Lu3GaN4 (Pm-3m)

This crystal was derived from Y3InN4 (Pm-3m; itself a randomly generated crystal) by replacing In by Ga, then replacing Y by Lu.

Structure relaxed by PBEsol in the program VASP. Relaxed separately: the machine-learned potential MACE-MPA-0.

Computing times, on virtual CPUs of a shared server
Method | k-points | One run
PBEsol (VASP) | 8×8×8 | 94 s on 1 CPU
r2SCAN (VASP) | 8×8×8 | 6.2 min on 1 CPU
HSE06 (VASP) | 4×4×4 | 7.6 min on 6 CPUs
MACE-MPA-0 | n/a | under 1 s on 1 CPU
One run is the wall time to compute the 8-atom cell from scratch, at fixed geometry with those k-points, plus any analysis of its bands, orbitals and charges, which differs between methods.

A machine-learned potential finds that this structure, once disturbed, distorts and gains at least 37 meV per atom.

The crystal is cubic (Pm-3m). Its primitive cell in fractional coordinates:
a, b, c = 4.625, 4.625, 4.625 Å; α, β, γ = 90°, 90°, 90°
N 0 0.5 0.5
N 0.5 0.5 0
N 0 0 0
N 0.5 0 0.5
Lu 0.5 0 0
Lu 0 0.5 0
Lu 0 0 0.5
Ga 0.5 0.5 0.5

Lu has 6 N at 2.31 Å; Ga has 6 N at 2.31 Å.

Method | Formation energy (eV/atom) | Volume per atom (Å³) | Bulk modulus (GPa) | Shear modulus (GPa)
PBEsol | −1.496 | 12.37 | 190 | 138
MACE-MPA-0 | −1.366 | 12.59 | 192 | 126

It has no band gap in PBEsol.

At 0 K, MACE-MPA-0 finds it unstable, with imaginary vibration at the zone centre (down to 147i cm⁻¹).